Relaxed surfaces of Ca2Rh12As7 (P-6)

Miller indices refer to the conventional cell with roughly a = 10.0 Å, c = 3.9 Å. A slab's termination, or an adsorbate's site, needn't be the most stable one. Unless it was free, the lattice is the bulk crystal's, which may come from another functional.

A (12-31) slab with O added as an adsorbate (21 As, 6 Ca, 1 O and 36 Rh atoms), relaxed in HSE06+D4 with the first 32 atoms held:
64
Lattice="10.6508 0 0 -1.814 12.4511 0 0 0 21.5933" pbc="T T F"
As 3.582 10.542 6.24
As -0.996 6.9 6.528
As 6.203 3.568 6.582
As 2.788 4.839 6.665
Ca 2.096 7.84 6.746
Rh 1.525 2.727 6.807
Rh 8.277 4.755 6.847
Rh 5.191 0.455 6.951
Rh 7.799 1.85 6.965
Rh -0.989 9.305 7.096
Rh 5.721 11.471 7.062
Rh 7.431 7.459 7.241
Rh 4.995 8.805 7.215
Rh 1.374 10.89 7.17
Ca 8.772 12.417 7.186
Rh 5.014 5.902 7.304
As 9.886 2.977 7.428
As 2.892 0.905 7.547
Rh 0.511 5.23 7.481
Rh 4.159 3.138 7.707
As 7.314 9.811 7.794
As 6.807 0.65 8.747
As 7.432 5.889 8.917
Rh -0.672 7.335 8.971
As 4.224 7.499 9.04
As 0.615 9.517 8.963
Rh 2.903 5.305 9.08
Rh 6.582 3.113 9.3
Ca 3.511 10.474 9.332
Rh 9.064 1.652 9.431
Rh 9.233 4.464 9.394
Rh 0.381 12.014 9.484
Rh 4.538 1.073 9.553
Rh 8.958 10.078 9.639
Ca 1.413 2.62 9.669
Rh 6.384 8.62 9.708
Rh 6.475 11.441 9.653
Rh 1.996 7.767 9.899
As 0.686 5.605 9.956
As 4.374 3.553 10.11
Rh 5.426 5.789 10.097
As 8.766 12.44 10.204
As 8.22 3.428 11.27
Rh 8.087 6.129 11.257
Rh 0.571 9.903 11.321
As 9.011 8.48 11.367
As 1.925 12.189 11.438
Rh 4.298 7.885 11.507
As 5.561 10.138 11.538
Rh 3.484 2.215 11.829
Rh -0.117 4.275 11.776
Rh 0.14 7.01 11.849
Ca 6.701 0.731 11.925
Rh 5.999 3.894 11.94
Rh 1.472 0.289 11.993
Rh 7.677 11.375 12.029
Rh 9.675 1.684 12.074
Rh 3.286 10.394 12.136
Ca 2.858 5.262 12.253
As 2.088 8.333 12.27
As 5.967 6.302 12.409
Rh 6.945 8.454 12.383
As 1.285 2.606 12.695
O 8.586 0.313 12.987

A (12-31) slab (21 As, 6 Ca and 36 Rh atoms), relaxed in HSE06+D4 with the first 31 atoms held:
63
Lattice="10.6508 0 0 -1.814 12.4511 0 0 0 21.5933" pbc="T T F"
As 1.327 2.603 6.269
As 5.982 6.203 6.547
As 2.154 8.308 6.694
Rh 7.021 8.351 6.718
Ca 2.855 5.27 6.754
Rh 3.389 10.408 6.815
Rh 1.541 0.251 7.012
Rh 7.87 11.13 7.005
Rh 9.833 1.659 7.072
Rh 5.99 3.797 7.115
As 9.194 9.058 7.12
Ca 6.817 0.728 7.238
Rh 3.565 2.225 7.165
Rh -0.102 4.352 7.218
Rh 0.033 7.129 7.225
Rh 4.368 7.888 7.524
As 5.668 10.151 7.465
As 2.012 12.207 7.561
As 8.287 3.388 7.727
Rh 8.11 5.967 7.743
Rh 0.723 9.97 7.714
As 8.735 12.429 8.747
Rh 5.459 5.748 8.915
As 4.323 3.547 8.973
As 0.694 5.602 9.078
Rh 2.001 7.794 9.107
Ca 1.405 2.608 9.347
Rh 6.439 8.523 9.369
Rh 9.009 10.062 9.427
Rh 6.493 11.418 9.428
Rh 4.557 1.062 9.506
Rh 9.32 4.323 9.645
Rh 0.374 12.053 9.57
Rh 9.058 1.608 9.668
Ca 3.491 10.485 9.695
Rh 6.591 3.158 9.763
Rh 2.902 5.317 9.935
As 7.554 5.899 10.034
Rh -0.755 7.203 9.963
As 4.234 7.503 10.007
As 0.517 9.435 10.14
As 6.826 0.681 10.298
As 7.285 9.771 11.248
Rh 4.15 3.14 11.318
As 2.897 0.911 11.484
Rh 0.527 5.236 11.535
As 9.886 2.948 11.62
Rh 4.943 5.906 11.747
Rh 7.356 7.393 11.748
Rh 4.978 8.827 11.799
Rh 1.364 10.884 11.811
Rh -1.071 9.234 11.944
Ca 8.779 12.372 11.855
Rh 5.717 11.462 11.961
Rh 5.18 0.433 12.066
Rh 7.791 1.863 12.076
Rh 8.318 4.74 12.127
Rh 1.521 2.717 12.222
As 6.227 3.632 12.303
As 2.764 4.807 12.29
Ca 2.083 7.835 12.263
As 9.585 6.859 12.408
As 3.555 10.541 12.724

A (12-31) slab with OH added as an adsorbate (21 As, 6 Ca, 1 H, 1 O and 36 Rh atoms), relaxed in HSE06+D4 with the first 31 atoms held:
65
Lattice="10.6508 0 0 -1.814 12.4511 0 0 0 21.5933" pbc="T T F"
As 1.327 2.603 6.269
As 5.982 6.203 6.547
As 2.154 8.308 6.694
Rh 7.021 8.351 6.718
Ca 2.855 5.27 6.754
Rh 3.389 10.408 6.815
Rh 1.541 0.251 7.012
Rh 7.87 11.13 7.005
Rh 9.833 1.659 7.072
Rh 5.99 3.797 7.115
As 9.194 9.058 7.12
Ca 6.817 0.728 7.238
Rh 3.565 2.225 7.165
Rh -0.102 4.352 7.218
Rh 0.033 7.129 7.225
Rh 4.368 7.888 7.524
As 5.668 10.151 7.465
As 2.012 12.207 7.561
As 8.287 3.388 7.727
Rh 8.11 5.967 7.743
Rh 0.723 9.97 7.714
As 8.735 12.429 8.747
Rh 5.459 5.748 8.915
As 4.323 3.547 8.973
As 0.694 5.602 9.078
Rh 2.001 7.794 9.107
Ca 1.405 2.608 9.347
Rh 6.439 8.523 9.369
Rh 9.009 10.062 9.427
Rh 6.493 11.418 9.428
Rh 4.557 1.062 9.506
Rh 9.338 4.323 9.638
Rh 0.375 12.054 9.568
Rh 9.058 1.606 9.666
Ca 3.516 10.493 9.701
Rh 6.601 3.209 9.785
Rh 2.908 5.322 9.932
Rh -0.726 7.313 10.021
As 4.24 7.505 10.004
As 7.504 5.788 10.057
As 0.564 9.493 10.098
As 6.83 0.692 10.299
As 7.268 9.769 11.203
Rh 4.172 3.147 11.319
As 2.917 0.91 11.473
Rh 0.552 5.241 11.526
As 9.902 2.932 11.619
Rh 7.462 7.402 11.677
Rh 4.935 5.917 11.752
Rh 5.006 8.82 11.794
Rh 1.438 10.864 11.81
Rh -0.883 9.199 11.994
Rh 5.735 11.469 11.958
Ca 8.81 12.335 12.028
Rh 5.194 0.437 12.067
Rh 7.8 1.862 12.083
Rh 8.344 4.721 12.136
Rh 1.544 2.724 12.207
As 6.239 3.629 12.335
As 2.789 4.813 12.295
Ca 2.114 7.836 12.264
As 9.627 6.832 12.416
As 3.612 10.538 12.739
O -1.169 10.74 13.36
H -0.557 10.656 14.088

A (12-31) slab (28 As, 8 Ca and 48 Rh atoms), relaxed in RPBE with the first 42 atoms held:
84
Lattice="10.7992 0 0 -1.8295 12.631 0 0 0 24.2221" pbc="T T F"
As 6.905 0.667 10.033
As 7.542 5.976 10.212
Rh -0.681 7.442 10.271
As 4.296 7.604 10.34
As 0.624 9.657 10.263
Rh 2.952 5.385 10.374
Rh 6.677 3.166 10.595
Ca 3.57 10.628 10.633
Rh 9.189 1.68 10.733
Rh 9.371 4.532 10.693
Rh 0.399 12.188 10.791
Rh 4.622 1.079 10.893
Rh 6.543 8.645 11.032
Rh 9.139 10.213 10.972
Rh 6.593 11.588 10.97
Ca 1.428 2.649 11.053
As 0.71 5.691 11.322
Rh 2.039 7.91 11.297
As 4.394 3.598 11.434
Rh 5.543 5.831 11.495
As 8.864 12.612 11.666
As 8.333 3.316 12.556
As 8.97 8.625 12.735
Rh 0.747 10.091 12.794
As 2.052 12.306 12.786
Rh 4.38 8.034 12.898
As 5.724 10.253 12.864
Rh 8.105 5.815 13.119
Ca 6.828 0.646 13.156
Rh 0 7.181 13.216
Rh 3.656 2.205 13.314
Rh -0.182 4.329 13.257
Rh 6.05 3.728 13.416
Rh 1.597 0.231 13.495
Rh 9.851 1.606 13.493
Ca 2.856 5.297 13.577
Rh 7.971 11.294 13.555
As 2.138 8.34 13.845
Rh 3.467 10.559 13.82
As 5.822 6.247 13.957
Rh 6.971 8.48 14.018
As 1.322 2.63 14.189
As 3.65 10.699 7.479
As 6.289 3.602 7.832
As -0.982 7.015 7.776
As 2.849 4.906 7.91
Rh 1.557 2.769 8.098
Rh 8.371 4.829 8.129
Ca 2.122 7.944 8.061
Rh 5.269 0.472 8.22
Rh 7.927 1.884 8.227
Rh 5.802 11.639 8.329
Rh -0.993 9.465 8.357
Rh 1.419 11.05 8.443
Ca 8.905 12.601 8.45
Rh 7.576 7.579 8.521
Rh 5.064 8.922 8.468
Rh 5.117 5.988 8.618
As 10.028 3.054 8.694
Rh 0.53 5.318 8.749
As 2.942 0.91 8.833
Rh 4.221 3.182 8.995
As 7.414 9.956 9.043
Rh 3.989 0.13 15.231
As 9.837 6.095 15.213
Rh -1.178 8.694 15.206
As 5.31 2.411 15.394
Rh 5.856 10.658 15.421
As 9.01 0.308 15.503
Ca 8.347 3.392 15.711
Rh 1.339 7.08 15.746
Rh 1.47 9.889 15.711
Rh 5.04 4.914 15.786
Rh 7.505 6.495 15.835
As -0.065 11.795 15.783
Rh 2.994 2.917 15.935
Rh 0.601 4.344 15.887
Rh 0.45 1.296 15.953
Rh 6.692 0.577 16.133
Ca 4.334 8.011 16.155
As 3.614 11.081 16.282
Rh 8.542 11.109 16.261
As 7.472 8.939 16.437
As 2.771 5.297 16.706

A (12-31) slab with H added as an adsorbate (28 As, 8 Ca, 1 H and 48 Rh atoms), relaxed in RPBE with the first 42 atoms held:
85
Lattice="10.7992 0 0 -1.8295 12.631 0 0 0 24.2221" pbc="T T F"
As 2.771 5.297 6.266
As 7.472 8.939 6.535
As 3.614 11.081 6.69
Rh 8.542 11.109 6.711
Rh 6.692 0.577 6.839
Ca 4.334 8.011 6.817
Rh 0.45 1.296 7.019
Rh 2.994 2.917 7.037
Rh 0.601 4.344 7.085
Rh 7.505 6.495 7.137
Rh 5.04 4.914 7.186
Rh 1.339 7.08 7.226
As -0.065 11.795 7.189
Ca 8.347 3.392 7.261
Rh 1.47 9.889 7.262
As 9.01 0.308 7.469
As 5.31 2.411 7.578
Rh 5.856 10.658 7.552
Rh 3.989 0.13 7.741
As 9.837 6.095 7.759
Rh -1.178 8.694 7.767
As 1.322 2.63 8.783
As 5.822 6.247 9.015
Rh 6.971 8.48 8.954
As 2.138 8.34 9.127
Rh 3.467 10.559 9.152
Ca 2.856 5.297 9.396
Rh 7.971 11.294 9.417
Rh 1.597 0.231 9.477
Rh 9.851 1.606 9.479
Rh 6.05 3.728 9.556
Rh 3.656 2.205 9.658
Rh -0.182 4.329 9.716
Ca 6.828 0.646 9.816
Rh 0 7.181 9.756
Rh 8.105 5.815 9.853
Rh 4.38 8.034 10.075
As 5.724 10.253 10.109
As 8.97 8.625 10.237
Rh 0.747 10.091 10.178
As 2.052 12.306 10.186
As 8.333 3.316 10.416
As 8.864 12.588 11.303
As 4.394 3.614 11.529
Rh 5.557 5.861 11.492
As 0.733 5.681 11.663
Rh 2.022 7.944 11.718
Rh 6.483 8.677 11.947
Ca 1.416 2.629 11.952
Rh 9.069 10.19 12.03
Rh 6.601 11.589 11.975
Rh 4.554 1.096 12.08
Rh 9.189 1.66 12.238
Rh 9.454 4.462 12.217
Rh 0.368 12.157 12.202
Rh 6.662 3.223 12.401
Ca 3.576 10.63 12.42
Rh 2.955 5.407 12.636
As 7.674 6.067 12.59
Rh -0.808 7.353 12.603
As 4.273 7.621 12.693
As 0.557 9.651 12.759
As 6.909 0.691 12.907
As 7.365 9.936 13.946
Rh 4.192 3.186 13.974
As 2.917 0.91 14.148
Rh 0.514 5.308 14.226
As 10.011 3.023 14.268
Rh 5.092 5.982 14.399
Rh 7.513 7.549 14.411
Rh 5.031 8.928 14.569
Rh -1.011 9.386 14.646
Rh 5.792 11.643 14.627
Ca 8.915 12.533 14.576
Rh 5.238 0.426 14.701
Rh 7.888 1.892 14.738
Rh 8.339 4.829 14.721
Rh 1.338 11.057 14.661
Rh 1.536 2.76 14.89
Ca 2.071 7.952 14.96
As 6.268 3.648 15.101
As 2.822 4.899 15.087
As 9.75 6.954 15.177
As 3.637 10.725 15.539
H -0.136 10.518 15.619

A (12-31) slab with H added as an adsorbate (28 As, 8 Ca, 1 H and 48 Rh atoms), relaxed in RPBE with the first 42 atoms held:
85
Lattice="10.7992 0 0 -1.8295 12.631 0 0 0 24.2221" pbc="T T F"
As 2.771 5.297 6.266
As 7.472 8.939 6.535
As 3.614 11.081 6.69
Rh 8.542 11.109 6.711
Rh 6.692 0.577 6.839
Ca 4.334 8.011 6.817
Rh 0.45 1.296 7.019
Rh 2.994 2.917 7.037
Rh 0.601 4.344 7.085
Rh 7.505 6.495 7.137
Rh 5.04 4.914 7.186
Rh 1.339 7.08 7.226
As -0.065 11.795 7.189
Ca 8.347 3.392 7.261
Rh 1.47 9.889 7.262
As 9.01 0.308 7.469
As 5.31 2.411 7.578
Rh 5.856 10.658 7.552
Rh 3.989 0.13 7.741
As 9.837 6.095 7.759
Rh -1.178 8.694 7.767
As 1.322 2.63 8.783
As 5.822 6.247 9.015
Rh 6.971 8.48 8.954
As 2.138 8.34 9.127
Rh 3.467 10.559 9.152
Ca 2.856 5.297 9.396
Rh 7.971 11.294 9.417
Rh 1.597 0.231 9.477
Rh 9.851 1.606 9.479
Rh 6.05 3.728 9.556
Rh 3.656 2.205 9.658
Rh -0.182 4.329 9.716
Ca 6.828 0.646 9.816
Rh 0 7.181 9.756
Rh 8.105 5.815 9.853
Rh 4.38 8.034 10.075
As 5.724 10.253 10.109
As 8.97 8.625 10.237
Rh 0.747 10.091 10.178
As 2.052 12.306 10.186
As 8.333 3.316 10.416
As 8.861 12.591 11.296
As 4.395 3.618 11.532
Rh 5.551 5.864 11.484
As 0.724 5.683 11.664
Rh 2.015 7.933 11.715
Ca 1.417 2.63 11.95
Rh 6.478 8.686 11.956
Rh 9.061 10.195 12.027
Rh 6.596 11.591 11.969
Rh 4.547 1.1 12.092
Rh 9.19 1.663 12.232
Rh 9.451 4.461 12.222
Rh 0.354 12.169 12.195
Rh 6.662 3.214 12.403
Ca 3.559 10.625 12.419
Rh 2.952 5.41 12.642
As 7.644 6.032 12.628
Rh -0.849 7.319 12.607
As 4.275 7.619 12.699
As 0.557 9.64 12.749
As 6.899 0.687 12.9
Rh 4.201 3.206 13.982
As 7.372 9.931 13.959
As 2.923 0.905 14.145
Rh 0.511 5.3 14.236
As 10.018 3.026 14.269
Rh 5.086 5.974 14.439
Rh 7.559 7.539 14.457
Ca 8.889 12.563 14.535
Rh 5.042 8.909 14.625
Rh -1.024 9.419 14.603
Rh 1.376 11.063 14.558
Rh 5.767 11.629 14.611
Rh 5.261 0.492 14.744
Rh 7.941 1.819 14.739
Rh 8.304 4.784 14.727
Rh 1.543 2.759 14.892
Ca 2.096 7.953 14.96
As 6.278 3.51 15.124
As 2.819 4.899 15.094
As -0.99 6.994 15.167
H 5.892 7.32 15.31
As 3.613 10.727 15.521

A (12-31) slab with H added as an adsorbate (28 As, 8 Ca, 1 H and 48 Rh atoms), relaxed in RPBE with the first 42 atoms held:
85
Lattice="10.7992 0 0 -1.8295 12.631 0 0 0 24.2221" pbc="T T F"
As 3.65 10.699 6.229
As -0.982 7.015 6.526
As 6.289 3.602 6.582
As 2.849 4.906 6.66
Rh 1.557 2.769 6.848
Ca 2.122 7.944 6.811
Rh 8.371 4.829 6.879
Rh 5.269 0.472 6.97
Rh 7.927 1.884 6.977
Rh -0.993 9.465 7.107
Rh 5.802 11.639 7.079
Rh 5.064 8.922 7.218
Rh 1.419 11.05 7.193
Ca 8.905 12.601 7.2
Rh 7.576 7.579 7.271
As 10.028 3.054 7.444
Rh 5.117 5.988 7.368
Rh 0.53 5.318 7.499
As 2.942 0.91 7.583
Rh 4.221 3.182 7.745
As 7.414 9.956 7.793
As 6.905 0.667 8.783
As 7.542 5.976 8.962
Rh -0.681 7.442 9.021
As 0.624 9.657 9.013
Rh 2.952 5.385 9.124
As 4.296 7.604 9.09
Rh 6.677 3.166 9.345
Rh 9.371 4.532 9.443
Ca 3.57 10.628 9.383
Rh 9.189 1.68 9.483
Rh 0.399 12.188 9.541
Rh 4.622 1.079 9.643
Rh 9.139 10.213 9.722
Rh 6.593 11.588 9.72
Ca 1.428 2.649 9.803
Rh 6.543 8.645 9.782
Rh 2.039 7.91 10.047
As 0.71 5.691 10.072
As 4.394 3.598 10.184
Rh 5.543 5.831 10.245
As 8.864 12.612 10.416
As 8.353 3.333 11.324
As 2.003 12.296 11.51
Rh 4.387 8.037 11.646
Rh 0.751 10.036 11.55
As 5.706 10.269 11.609
As 9.126 8.838 11.664
Ca 6.833 0.674 11.946
Rh 8.185 5.806 11.921
Rh 0.029 7.151 11.943
Rh -0.178 4.327 11.985
Rh 3.731 2.2 12.091
Rh 9.835 1.597 12.228
Rh 6.097 3.756 12.196
Rh 1.578 0.165 12.315
Rh 7.925 11.325 12.256
Ca 2.883 5.316 12.393
Rh 3.456 10.547 12.587
As 5.892 6.293 12.713
As 2.164 8.356 12.662
Rh 6.992 8.549 12.708
As 1.365 2.649 12.897
Rh 4.008 0.122 13.971
As 9.848 6.084 13.967
Rh -1.122 8.647 14.045
As 9.006 0.315 14.244
As 5.332 2.432 14.163
Rh 5.864 10.674 14.175
Ca 8.389 3.378 14.509
Rh 5.073 4.936 14.541
Rh 1.357 7.038 14.514
Rh 1.463 9.916 14.492
Rh 7.514 6.547 14.581
Rh 0.427 1.392 14.699
Rh 3.009 2.935 14.688
Rh 0.585 4.328 14.709
As -0.014 11.915 14.686
Rh 6.69 0.582 14.889
Ca 4.365 8.019 14.921
As 3.623 11.081 15.043
Rh 8.579 11.135 14.952
As 7.486 8.978 15.171
As 2.812 5.307 15.478
H -0.025 2.885 15.577

A (12-31) slab with H added as an adsorbate (28 As, 8 Ca, 1 H and 48 Rh atoms), relaxed in RPBE with the first 42 atoms held:
85
Lattice="10.7992 0 0 -1.8295 12.631 0 0 0 24.2221" pbc="T T F"
As 3.65 10.699 6.229
As -0.982 7.015 6.526
As 6.289 3.602 6.582
As 2.849 4.906 6.66
Rh 1.557 2.769 6.848
Ca 2.122 7.944 6.811
Rh 8.371 4.829 6.879
Rh 5.269 0.472 6.97
Rh 7.927 1.884 6.977
Rh -0.993 9.465 7.107
Rh 5.802 11.639 7.079
Rh 5.064 8.922 7.218
Rh 1.419 11.05 7.193
Ca 8.905 12.601 7.2
Rh 7.576 7.579 7.271
As 10.028 3.054 7.444
Rh 5.117 5.988 7.368
Rh 0.53 5.318 7.499
As 2.942 0.91 7.583
Rh 4.221 3.182 7.745
As 7.414 9.956 7.793
As 6.905 0.667 8.783
As 7.542 5.976 8.962
Rh -0.681 7.442 9.021
As 0.624 9.657 9.013
Rh 2.952 5.385 9.124
As 4.296 7.604 9.09
Rh 6.677 3.166 9.345
Rh 9.371 4.532 9.443
Ca 3.57 10.628 9.383
Rh 9.189 1.68 9.483
Rh 0.399 12.188 9.541
Rh 4.622 1.079 9.643
Rh 9.139 10.213 9.722
Rh 6.593 11.588 9.72
Ca 1.428 2.649 9.803
Rh 6.543 8.645 9.782
Rh 2.039 7.91 10.047
As 0.71 5.691 10.072
As 4.394 3.598 10.184
Rh 5.543 5.831 10.245
As 8.864 12.612 10.416
As 8.346 3.338 11.32
Rh 0.76 10.039 11.549
As 2.017 12.294 11.51
Rh 4.386 8.036 11.644
As 9.097 8.804 11.642
As 5.707 10.276 11.606
Ca 6.842 0.684 11.936
Rh 8.161 5.838 11.87
Rh 0.033 7.156 11.941
Rh -0.203 4.331 11.969
Rh 3.703 2.207 12.076
Rh 6.091 3.747 12.204
Rh 1.596 0.168 12.289
Rh 9.812 1.601 12.252
Rh 7.946 11.31 12.253
Ca 2.864 5.316 12.403
Rh 3.467 10.557 12.587
As 5.88 6.295 12.718
As 2.17 8.364 12.654
Rh 6.974 8.566 12.725
As 1.332 2.655 12.895
As 9.85 6.095 13.944
Rh 4.061 0.138 13.985
Rh -1.123 8.651 14.037
As 5.273 2.43 14.147
Rh 5.863 10.741 14.164
As 9.038 0.299 14.253
Ca 8.366 3.416 14.52
Rh 5.039 4.934 14.535
Rh 1.365 7.085 14.528
Rh 1.484 9.913 14.507
Rh 0.61 4.356 14.612
Rh 7.52 6.536 14.564
As -0.021 11.845 14.592
Rh 0.474 1.328 14.685
Rh 2.97 2.916 14.692
Ca 4.364 8.029 14.929
Rh 6.744 0.7 15.003
Rh 8.584 11.104 14.965
As 3.64 11.093 15.059
As 7.48 8.966 15.181
As 2.78 5.297 15.488
H 7.366 1.809 16.006

A (12-31) slab (28 As, 8 Ca and 48 Rh atoms), relaxed in RPBE with the first 42 atoms held:
84
Lattice="10.7992 0 0 -1.8295 12.631 0 0 0 24.2221" pbc="T T F"
As 2.771 5.297 6.266
As 7.472 8.939 6.535
As 3.614 11.081 6.69
Rh 8.542 11.109 6.711
Rh 6.692 0.577 6.839
Ca 4.334 8.011 6.817
Rh 0.45 1.296 7.019
Rh 2.994 2.917 7.037
Rh 0.601 4.344 7.085
Rh 7.505 6.495 7.137
Rh 5.04 4.914 7.186
Rh 1.339 7.08 7.226
As -0.065 11.795 7.189
Ca 8.347 3.392 7.261
Rh 1.47 9.889 7.262
As 9.01 0.308 7.469
As 5.31 2.411 7.578
Rh 5.856 10.658 7.552
Rh 3.989 0.13 7.741
As 9.837 6.095 7.759
Rh -1.178 8.694 7.767
As 1.322 2.63 8.783
As 5.822 6.247 9.015
Rh 6.971 8.48 8.954
As 2.138 8.34 9.127
Rh 3.467 10.559 9.152
Ca 2.856 5.297 9.396
Rh 7.971 11.294 9.417
Rh 1.597 0.231 9.477
Rh 9.851 1.606 9.479
Rh 6.05 3.728 9.556
Rh 3.656 2.205 9.658
Rh -0.182 4.329 9.716
Ca 6.828 0.646 9.816
Rh 0 7.181 9.756
Rh 8.105 5.815 9.853
Rh 4.38 8.034 10.075
As 5.724 10.253 10.109
As 8.97 8.625 10.237
Rh 0.747 10.091 10.178
As 2.052 12.306 10.186
As 8.333 3.316 10.416
As 8.859 12.594 11.297
As 4.393 3.614 11.533
Rh 5.556 5.861 11.493
As 0.734 5.676 11.66
Rh 2.021 7.931 11.711
Rh 6.489 8.679 11.944
Ca 1.418 2.627 11.955
Rh 9.065 10.2 12.023
Rh 6.596 11.592 11.974
Rh 4.549 1.095 12.09
Rh 9.184 1.664 12.236
Rh 9.457 4.461 12.219
Rh 0.354 12.171 12.198
Rh 6.659 3.221 12.402
Ca 3.56 10.627 12.423
Rh 2.955 5.406 12.637
As 7.675 6.066 12.587
Rh -0.801 7.327 12.605
As 4.274 7.624 12.69
As 0.554 9.634 12.744
As 6.902 0.691 12.912
As 7.369 9.939 13.948
Rh 4.193 3.188 13.979
As 2.921 0.902 14.151
Rh 0.514 5.306 14.234
As 10.013 3.035 14.272
Rh 5.084 5.986 14.399
Rh 7.497 7.538 14.412
Ca 8.882 12.577 14.532
Rh 5.033 8.927 14.568
Rh -1.035 9.41 14.602
Rh 1.368 11.046 14.559
Rh 5.78 11.642 14.626
Rh 5.256 0.463 14.733
Rh 7.902 1.884 14.737
Rh 8.334 4.833 14.72
Rh 1.538 2.759 14.895
Ca 2.086 7.943 14.941
As 6.273 3.626 15.102
As 2.823 4.898 15.087
As 9.753 6.985 15.164
As 3.616 10.717 15.524

A (12-31) slab with O added as an adsorbate (28 As, 8 Ca, 1 O and 48 Rh atoms), relaxed in RPBE with the first 42 atoms held:
85
Lattice="10.7992 0 0 -1.8295 12.631 0 0 0 24.2221" pbc="T T F"
As 3.65 10.699 6.229
As -0.982 7.015 6.526
As 6.289 3.602 6.582
As 2.849 4.906 6.66
Rh 1.557 2.769 6.848
Ca 2.122 7.944 6.811
Rh 8.371 4.829 6.879
Rh 5.269 0.472 6.97
Rh 7.927 1.884 6.977
Rh -0.993 9.465 7.107
Rh 5.802 11.639 7.079
Rh 5.064 8.922 7.218
Rh 1.419 11.05 7.193
Ca 8.905 12.601 7.2
Rh 7.576 7.579 7.271
As 10.028 3.054 7.444
Rh 5.117 5.988 7.368
Rh 0.53 5.318 7.499
As 2.942 0.91 7.583
Rh 4.221 3.182 7.745
As 7.414 9.956 7.793
As 6.905 0.667 8.783
As 7.542 5.976 8.962
Rh -0.681 7.442 9.021
As 0.624 9.657 9.013
Rh 2.952 5.385 9.124
As 4.296 7.604 9.09
Rh 6.677 3.166 9.345
Rh 9.371 4.532 9.443
Ca 3.57 10.628 9.383
Rh 9.189 1.68 9.483
Rh 0.399 12.188 9.541
Rh 4.622 1.079 9.643
Rh 9.139 10.213 9.722
Rh 6.593 11.588 9.72
Ca 1.428 2.649 9.803
Rh 6.543 8.645 9.782
Rh 2.039 7.91 10.047
As 0.71 5.691 10.072
As 4.394 3.598 10.184
Rh 5.543 5.831 10.245
As 8.864 12.612 10.416
As 8.354 3.336 11.353
Rh 0.746 10.042 11.543
As 2.001 12.291 11.508
Rh 4.38 8.034 11.648
As 5.705 10.266 11.612
As 9.115 8.841 11.662
Ca 6.821 0.685 11.922
Rh 8.189 5.794 11.93
Rh 0.015 7.157 11.938
Rh -0.154 4.331 12.014
Rh 3.743 2.181 12.076
Rh 9.84 1.6 12.224
Rh 6.089 3.75 12.202
Rh 1.566 0.18 12.321
Rh 7.932 11.321 12.265
Ca 2.887 5.316 12.377
Rh 3.447 10.545 12.586
As 5.885 6.285 12.713
As 2.151 8.354 12.664
Rh 6.986 8.533 12.701
As 1.393 2.637 12.851
Rh 3.963 0.103 13.979
As 9.799 6.085 13.951
Rh -1.145 8.643 14.058
As 8.962 0.251 14.175
As 5.314 2.412 14.151
Rh 5.836 10.631 14.18
Rh 5.059 4.928 14.544
Rh 1.332 6.995 14.486
Rh 1.417 9.907 14.477
Rh 7.476 6.544 14.6
As -0.087 11.901 14.632
Rh 0.368 1.456 14.707
Rh 2.994 2.952 14.657
Ca 8.353 3.318 14.739
Rh 6.658 0.544 14.85
Rh 0.495 4.311 14.773
Ca 4.335 8.003 14.923
As 3.586 11.06 15.046
Rh 8.526 11.134 15.031
As 7.461 8.965 15.176
As 2.79 5.29 15.452
O 10.282 2.909 15.805

A (12-31) slab with O added as an adsorbate (28 As, 8 Ca, 1 O and 48 Rh atoms), relaxed in RPBE with the first 42 atoms held:
85
Lattice="10.7992 0 0 -1.8295 12.631 0 0 0 24.2221" pbc="T T F"
As 2.771 5.297 6.266
As 7.472 8.939 6.535
As 3.614 11.081 6.69
Rh 8.542 11.109 6.711
Rh 6.692 0.577 6.839
Ca 4.334 8.011 6.817
Rh 0.45 1.296 7.019
Rh 2.994 2.917 7.037
Rh 0.601 4.344 7.085
Rh 7.505 6.495 7.137
Rh 5.04 4.914 7.186
Rh 1.339 7.08 7.226
As -0.065 11.795 7.189
Ca 8.347 3.392 7.261
Rh 1.47 9.889 7.262
As 9.01 0.308 7.469
As 5.31 2.411 7.578
Rh 5.856 10.658 7.552
Rh 3.989 0.13 7.741
As 9.837 6.095 7.759
Rh -1.178 8.694 7.767
As 1.322 2.63 8.783
As 5.822 6.247 9.015
Rh 6.971 8.48 8.954
As 2.138 8.34 9.127
Rh 3.467 10.559 9.152
Ca 2.856 5.297 9.396
Rh 7.971 11.294 9.417
Rh 1.597 0.231 9.477
Rh 9.851 1.606 9.479
Rh 6.05 3.728 9.556
Rh 3.656 2.205 9.658
Rh -0.182 4.329 9.716
Ca 6.828 0.646 9.816
Rh 0 7.181 9.756
Rh 8.105 5.815 9.853
Rh 4.38 8.034 10.075
As 5.724 10.253 10.109
As 8.97 8.625 10.237
Rh 0.747 10.091 10.178
As 2.052 12.306 10.186
As 8.333 3.316 10.416
As 8.865 12.587 11.302
As 4.393 3.62 11.53
Rh 5.562 5.868 11.503
As 0.73 5.685 11.667
Rh 2.022 7.945 11.735
Ca 1.418 2.631 11.947
Rh 6.467 8.685 11.975
Rh 9.054 10.181 12.04
Rh 6.593 11.589 11.967
Rh 4.559 1.1 12.074
Rh 9.187 1.662 12.234
Rh 9.454 4.471 12.207
Rh 0.398 12.146 12.21
Rh 6.655 3.202 12.393
Ca 3.544 10.635 12.444
Rh 2.959 5.401 12.632
As 7.693 6.113 12.577
Rh -0.801 7.344 12.643
As 4.258 7.621 12.716
As 0.543 9.652 12.694
As 6.911 0.698 12.896
Rh 4.196 3.178 13.976
As 7.428 9.929 13.964
As 2.929 0.889 14.152
Rh 0.509 5.309 14.234
As 10.014 3.033 14.253
Rh 5.083 5.989 14.409
Rh 7.491 7.543 14.448
Ca 8.905 12.582 14.542
Rh 5.043 8.951 14.567
Rh 5.86 11.666 14.614
Rh 5.26 0.431 14.699
Rh 7.898 1.887 14.735
Rh 8.297 4.815 14.674
Rh -0.932 9.468 14.675
Rh 1.282 11.023 14.704
Rh 1.543 2.745 14.872
As 6.257 3.623 15.116
As 2.824 4.894 15.075
Ca 2.042 7.977 15.146
As 9.699 6.895 15.2
As 3.737 10.785 15.534
O 0.694 9.529 15.954
